Relaxed structures: amorphous Ti72La28 oxide

A learned potential made each cell by melting and quenching, and DFT then relaxed it at 0 K.

A cell of the glass, with its volume free (La10O65Ti25), relaxed in r2SCAN+rVV10:
100
Lattice="10.7619 0 0 0 10.7619 0 0 0 10.7619" pbc="T T T"
O 6.994 2.81 0.045
O 8.26 0.242 0.149
O 0.353 0.662 0.085
La 8.677 4.706 0.087
Ti 4.009 3.193 0.206
O 0.394 4.92 0.225
Ti 0.284 6.939 0.308
O 2.146 3.238 0.431
O 6.646 6.004 0.503
O 10.715 8.736 0.483
O 2.6 9.831 0.605
O 9.651 2.631 0.76
Ti 4.249 0.054 1.146
O 7.363 8.653 1.281
Ti 0.605 10.187 1.346
O 3.25 5.374 1.537
O 6.091 0.685 1.698
O 5.012 3.33 1.729
Ti 1.644 4.592 1.744
O 9.054 6.449 1.815
La 3.123 7.769 1.809
Ti 6.673 2.437 1.952
Ti 6.853 6.983 2.025
Ti 7.739 10.334 2.099
O 3.268 1.149 2.232
O 0.988 6.566 2.154
O 9.673 10.19 2.183
O 8.015 3.874 2.304
Ti 9.55 2.669 2.617
O 5.168 7.16 2.551
O 4.362 9.726 2.599
O 8.176 1.414 2.732
O 0.067 4.294 2.935
O 0.215 1.629 3.138
O 1.556 9.836 3.06
Ti 10.151 6.292 3.2
O 2.495 3.692 3.261
O 6.898 5.78 3.519
La 4.552 4.917 3.552
Ti 3.053 10.752 3.706
O 7.474 9.766 3.796
O 6.286 3.049 3.95
O 9.909 7.954 4.031
Ti 1.236 2.841 4.208
Ti 7.806 4.37 4.297
La 10.026 10.46 4.435
O 9.193 3.074 4.574
O 9.242 5.628 4.71
O 2.809 6.546 4.72
O 2.129 1.292 4.781
O 3.523 9.307 5.006
O 4.751 0.952 5.105
Ti 5.772 2.339 5.604
Ti 2.233 8.088 5.602
La 5.978 9.622 5.565
Ti 9.155 7.489 5.695
O 4.331 3.562 5.78
O 7.241 1.042 5.943
O 1.155 3.524 5.898
O 7.145 7.319 5.893
O 0.987 9.61 5.908
O 7.238 4.334 6.095
O 0.33 7.069 6.204
O 9.022 9.196 6.38
O 10.005 0.991 6.568
La 9.691 3.659 6.829
La 2.954 5.202 6.908
La 2.972 1.597 6.96
Ti 6.965 6.053 7.211
O 2.841 7.583 7.192
O 9.027 6.259 7.286
Ti 8.313 0.618 7.388
Ti 0.23 10.204 7.507
O 5.196 5.797 7.652
O 4.288 10.391 7.707
O 5.498 2.075 7.83
Ti 10.696 6.805 8.006
O 6.948 10.202 8.134
O 0.793 5.188 8.248
O 1.632 0.201 8.254
O 0.387 8.556 8.408
O 8.113 2.05 8.486
O 2.632 3.376 8.555
O 7.415 4.605 8.738
O 6.895 7.213 8.775
O 9.538 10.612 8.76
Ti 5.438 0.248 8.893
O 10.541 2.797 9.012
Ti 6.433 3.145 9.093
La 2.847 8.969 9.16
Ti 1.158 3.771 9.547
Ti 5.559 6.201 9.65
O 4.954 4.288 9.812
O 9.692 6.736 9.755
La 8.324 8.825 9.821
Ti 9.536 1.281 10.181
O 4.367 7.286 10.213
O 4.478 1.602 10.274
O 1.814 7.096 10.293
O 5.047 9.927 10.265

A cell of the glass, with its volume free (La10O65Ti25), relaxed in r2SCAN+rVV10:
100
Lattice="10.8242 0 0 0 10.8242 0 0 0 10.8242" pbc="T T T"
O 1.098 7.346 0.063
O 2.091 10.555 0.087
O 8.252 2.045 0.301
O 2.291 3.056 0.35
La 5.898 2.541 0.505
O 8.082 4.884 0.75
O 6.163 7.069 0.761
La 7.816 8.964 0.916
Ti 0.325 10.35 0.934
Ti 0.521 3.225 0.99
O 10.253 8.766 1.35
Ti 3.429 0.292 1.403
O 0.898 4.99 1.372
O 5.066 4.422 1.457
O 7.013 0.421 1.727
Ti 0.18 6.942 1.783
O 10.003 0.469 2.153
O 9.759 3.235 2.198
Ti 8.381 1.514 2.284
O 4.157 1.712 2.304
Ti 5.312 6.049 2.253
O 3.505 6.319 2.288
O 4.293 9.907 2.288
O 1.628 10.435 2.364
Ti 8.263 4.68 2.516
O 9.678 6.095 2.639
O 7.275 2.976 2.687
O 1.15 2.352 2.754
La 3.176 3.884 2.956
O 7.206 6.087 3.127
O 7.942 9.031 3.197
O 0.968 7.36 3.301
O 5.405 7.837 3.289
La 3.07 8.291 3.615
Ti 0.684 0.584 3.734
La 5.772 0.251 3.824
Ti 10.679 3.378 3.921
O 5.073 4.949 3.975
O 8.108 0.797 4.137
Ti 6.917 7.732 4.214
O 9.062 4.229 4.433
O 1.246 4.495 4.411
O 10.586 9.963 4.476
O 2.176 0.477 4.764
O 10.465 1.871 4.844
Ti 8.818 9.843 4.769
La 10.328 6.437 5.062
O 3.897 6.943 5.327
O 6.489 9.383 5.267
O 8.714 8.047 5.362
O 5.816 1.834 5.6
O 3.459 3.707 5.669
Ti 5.085 5.543 5.659
O 6.52 6.683 5.797
La 8.189 2.432 5.958
O 2.68 9.009 6.044
O 1.583 6.313 6.324
O 10.668 4.337 6.447
Ti 1.805 4.569 6.366
Ti 2.257 10.705 6.523
O 8.791 10.545 6.591
Ti 4.587 2.617 6.659
O 5.938 4.14 6.827
O 3.3 1.323 6.985
Ti 3.288 7.461 7.062
O 0.708 0.233 7.445
O 3.938 5.656 7.395
La 7.09 8.566 7.365
O 9.703 8.35 7.896
O 5.839 0.091 7.977
O 4.705 8.253 8.017
Ti 9.98 10.169 8.013
O 9.39 2.45 8.071
O 1.597 3.806 8.127
Ti 10.355 4.164 8.257
O 8.72 5.029 8.346
O 2.041 7.638 8.492
O 2.995 10.197 8.526
O 4.347 3.105 8.618
Ti 5.284 4.704 8.565
O 6.542 6.491 8.844
O 0.166 5.894 8.878
La 2.304 1.675 9.244
Ti 4.894 10.158 9.151
O 8.955 0.014 9.364
Ti 10.482 7.529 9.448
O 6.631 4.034 9.622
Ti 2.201 8.968 9.736
O 0.283 9.433 9.7
Ti 7.835 5.521 9.821
O 6.335 9.068 9.842
Ti 9.428 1.783 9.853
O 4.386 5.757 9.922
O 10.513 3.534 10.127
La 2.159 5.378 10.083
Ti 5.249 7.413 10.052
O 8.929 7.168 10.301
O 3.792 8.49 10.541
O 4.457 0.646 10.563
O 0.146 1.242 10.755

A cell of the glass, with its volume free (La10O67Ti26), relaxed in r2SCAN+rVV10:
103
Lattice="10.7961 0 0 0 10.7961 0 0 0 10.7961" pbc="T T T"
O 7.148 3.454 0.027
O 4.581 2.212 0.085
Ti 1.203 1.232 0.16
O 9.776 4.304 0.318
La 8.901 6.703 0.348
O 0.786 6.971 0.341
La 2.9 4.33 0.504
O 10.676 10.783 0.601
O 6.796 7.978 1.059
O 5.137 10.586 1.239
O 2.525 0.832 1.457
O 7.806 10.598 1.452
Ti 9.311 0.792 1.669
Ti 4.421 1.379 1.736
O 0.466 2.297 1.796
O 5.362 5.003 1.763
O 3.001 6.595 1.939
Ti 6.792 3.92 1.967
O 0.949 4.786 1.988
Ti 9.933 3.935 2.244
O 8.263 5.091 2.163
La 3.076 9.317 2.173
O 6.071 2.117 2.258
O 8.786 2.493 2.293
Ti 6.767 9.259 2.319
Ti 1.183 6.537 2.385
O 3.332 3.118 2.52
O 10.017 7.03 2.473
O 1.161 8.466 3.003
Ti 1.829 2.158 3.118
O 5.182 8.805 3.178
Ti 10.145 8.802 3.226
O 9.798 10.643 3.208
O 8.059 8.585 3.418
O 4.324 0.849 3.654
O 6.754 3.742 3.85
La 4.032 5.207 3.878
O 10.096 4.52 4.012
O 6.659 0.133 4.095
O 1.626 0.638 4.069
Ti 5.954 1.894 4.181
O 1.643 6.035 4.316
La 8.471 6.269 4.333
O 1.457 3.152 4.633
O 3.217 9.253 4.711
Ti 4.842 9.983 4.707
O 10.089 8.448 4.919
O 6.112 5.889 5.02
O 4.793 3.255 5.178
O 9.892 1.748 5.359
Ti 0.693 4.754 5.393
La 8.531 10.468 5.427
Ti 0.841 1.129 5.686
O 7.126 2.22 5.801
Ti 6.33 4.041 5.846
O 5.839 8.726 5.924
La 1.539 8.208 5.964
O 8.196 4.475 6.066
O 10.307 6.152 6.118
O 4.962 0.285 6.255
O 3.931 6.504 6.329
O 0.408 10.351 6.402
Ti 8.888 2.653 6.634
Ti 5.728 6.974 6.586
O 1.909 4.994 6.859
O 10.49 3.786 7.084
O 7.743 6.782 7.111
O 1.59 1.798 7.197
O 8.859 9.145 7.274
O 5.644 4.971 7.405
Ti 9.179 5.533 7.434
O 3.341 9.095 7.473
Ti 5.072 9.878 7.567
O 8.804 1.243 7.697
Ti 3.581 5.305 7.798
O 3.346 3.426 7.955
Ti 1.332 3.275 8.258
O 5.652 7.835 8.321
Ti 7.67 8.391 8.349
O 6.728 10.083 8.438
O 8.33 3.907 8.491
O 1.041 8.379 8.583
O 5.802 2.506 8.654
La 10.138 10.431 8.845
O 9.996 6.282 8.904
O 4.254 0.186 8.951
Ti 4.085 2.055 9.023
O 2.959 6.593 8.98
Ti 2.603 9.345 9.135
Ti 6.426 4.33 9.319
Ti 1.019 6.607 9.43
O 0.018 2.285 9.48
O 1.325 4.748 9.484
O 1.608 0 9.59
O 4.667 4.848 9.732
O 7.071 5.998 9.783
O 8.641 8.693 9.817
O 2.345 2.445 9.936
Ti 9.173 3.077 9.97
La 6.594 0.735 10.303
O 8.769 1.389 10.562
La 5.058 7.047 10.627
O 3.385 8.757 10.63

A cell of the glass, with its volume free (La10O65Ti25), relaxed in r2SCAN+rVV10:
100
Lattice="10.8603 0 0 0 10.8603 0 0 0 10.8603" pbc="T T T"
O 1.288 8.995 0.042
O 2.547 6.8 0.538
La 9.884 8.803 0.578
La 4.461 5.437 1.007
O 5.791 3.401 1.241
O 1.178 3.52 1.221
O 6.016 9.535 1.457
La 4.462 0.873 1.658
Ti 2.367 8.298 1.731
O 9.846 2.036 1.829
Ti 10.266 3.801 1.844
O 8.246 4.426 1.875
O 2.909 9.982 1.895
O 6.223 6.834 1.952
O 7.312 1.369 2.111
O 9.088 7.133 2.056
O 0.79 8.348 2.549
Ti 7.776 6.05 2.618
O 2.467 1.714 2.705
Ti 6.697 3.091 2.802
O 9.58 10.231 2.796
O 3.439 4.464 2.879
Ti 5.712 8.437 2.915
Ti 1.975 3.454 2.958
O 3.878 7.7 2.975
Ti 8.826 1.031 3.118
O 0.265 4.27 3.42
La 1.191 10.763 3.43
O 5.352 2.183 3.749
O 6.479 4.681 3.803
O 5.007 10.249 3.834
O 8.299 2.846 3.929
O 7.153 8.269 4.011
La 9.851 8.059 4.17
O 8.492 6.078 4.402
O 10.344 1.287 4.467
O 7.509 0.41 4.788
O 2.159 8.757 4.806
Ti 5.586 0.662 4.92
O 2.266 3.154 5.016
Ti 3.508 7.514 5.044
La 4.574 4.199 5.143
Ti 8.051 4.266 5.146
O 5.311 6.899 5.119
O 2.813 5.939 5.354
O 2.174 0.323 5.461
Ti 6.967 7.185 5.793
O 9.62 3.765 5.994
Ti 10.014 1.948 6.086
O 10.712 6.905 6.067
O 0.102 9.552 6.097
O 4.367 1.782 6.173
O 6.912 3.191 6.186
Ti 2.504 1.903 6.333
La 0.892 4.875 6.306
O 8.406 8.681 6.294
O 7.347 5.557 6.49
Ti 2.009 9.556 6.523
Ti 7.702 10.401 6.48
O 5.865 10.57 6.533
O 3.637 8.349 6.804
O 9.077 0.678 7.042
O 0.649 2.066 7.012
Ti 10.441 8.233 7.324
O 4.998 4.699 7.478
O 6.357 7.779 7.506
O 2.668 3.347 7.76
Ti 6.706 4.122 7.818
O 2.642 0.003 7.851
O 1.217 8.522 8.07
O 9.042 6.912 8.201
O 10.746 4.537 8.412
La 4.913 0.816 8.492
O 2.157 6.011 8.489
Ti 4.605 7.961 8.538
O 7.542 10.313 8.45
Ti 7.888 8.278 8.614
Ti 3.54 4.79 8.684
O 6.326 2.636 8.773
O 9.666 9.189 8.81
Ti 9.367 0.299 9.044
O 9.436 2.078 9.223
O 7.851 4.723 9.197
Ti 9.628 5.426 9.409
O 4.659 6.394 9.43
O 5.492 9.342 9.425
O 3.159 8.649 9.463
O 0.383 0.321 9.572
Ti 2.042 10.308 9.623
La 0.902 2.778 9.732
Ti 1.704 7.295 9.791
O 10.809 6.828 10.136
O 3.433 4.008 10.247
O 3.053 0.717 10.345
O 7.711 8.223 10.389
O 5.957 0.785 10.633
La 7.746 2.668 10.714
Ti 6.734 9.997 10.668
O 8.532 10.818 10.723
O 9.943 4.257 10.857

A cell of the glass, with its volume free (La10O67Ti26), relaxed in r2SCAN+rVV10:
103
Lattice="10.846 0 0 0 10.846 0 0 0 10.846" pbc="T T T"
O 0.229 8.226 0.047
O 3.361 4.189 0.12
O 2.153 0.989 0.157
O 7.628 1.017 0.233
O 4.629 1.893 0.261
O 0.416 5.714 0.466
Ti 1.233 10.224 0.505
Ti 7.359 5.102 0.647
O 10.344 10.796 0.625
Ti 2.199 2.75 0.678
O 8.822 3.79 0.868
Ti 1.536 7.092 1.001
O 5.732 10.039 1.136
O 0.519 3.162 1.25
O 6.222 3.488 1.265
La 7.351 8.342 1.314
Ti 7.674 2.149 1.492
Ti 4.135 9.396 1.601
O 2.097 8.94 1.764
Ti 4.673 1.755 2.134
La 4.442 5.364 2.147
O 7.04 5.923 2.126
O 4.915 7.762 2.101
O 2.995 2.831 2.318
O 1.001 0.138 2.516
O 3.727 0.268 2.495
O 9.109 9.334 2.478
Ti 9.969 0.069 2.575
O 9.129 1.714 2.597
O 2.275 6.465 2.577
O 6.434 1.385 2.792
La 10.073 4.013 3.176
O 10.423 6.42 3.409
Ti 2.05 9.811 3.615
O 4.849 2.992 3.708
O 6.995 8.226 3.866
O 3.855 9.185 4.003
Ti 5.285 7.881 4.123
O 1.375 4.633 4.183
Ti 1.207 6.42 4.195
O 7.434 3.616 4.284
O 4.737 6.121 4.32
O 1.065 8.52 4.269
O 10.054 10.621 4.501
Ti 6.261 2.189 4.578
La 2.561 2.723 4.741
La 9.289 8.27 4.685
O 0.198 2.272 4.948
O 2.012 0.196 5.107
O 6.624 0.407 5.152
O 9.604 4.372 5.401
O 2.506 6.909 5.821
Ti 0.196 0.309 5.933
Ti 7.7 4.477 5.932
O 4.588 1.952 5.952
O 0.024 6.845 6.01
O 5.193 7.914 6.045
Ti 4.223 6.256 6.254
O 8.249 6.277 6.266
La 4.159 10.345 6.269
O 3.481 4.368 6.382
Ti 10.414 2.972 6.515
O 6.86 2.771 6.628
O 5.921 5.093 6.59
Ti 7.526 0.102 6.686
O 8.397 9.394 6.719
O 9.387 1.231 6.785
O 0.306 9.558 6.83
Ti 4.987 3.456 6.991
Ti 1.373 7.994 7.013
O 0.598 4.35 7.13
Ti 9.963 5.756 7.203
O 1.026 1.593 7.315
O 8.823 4.019 7.494
O 6.05 10.079 7.492
O 2.913 8.867 7.742
La 7.014 7.789 7.942
O 4.015 6.477 8.1
O 3.52 0.676 8.406
O 9.373 7.154 8.376
O 7.484 0.913 8.463
Ti 8.012 2.654 8.512
O 1.077 7.016 8.464
O 4.386 3.363 8.687
La 2.306 4.944 8.75
Ti 1.902 1.103 8.931
O 10.302 5.012 9.247
Ti 3.604 8.058 9.326
La 9.46 10.511 9.312
O 1.024 10.403 9.405
O 9.577 2.338 9.498
O 6.902 3.531 9.541
O 5.318 8.312 9.495
O 1.331 2.966 9.695
La 5.633 10.809 9.783
O 7.788 9.168 9.873
Ti 10.137 6.784 10.058
Ti 5.126 3.644 10.392
Ti 10.431 3.637 10.479
O 2.861 6.859 10.642
O 5.648 5.441 10.731
O 3.445 9.519 10.665
O 8.482 6.512 10.829
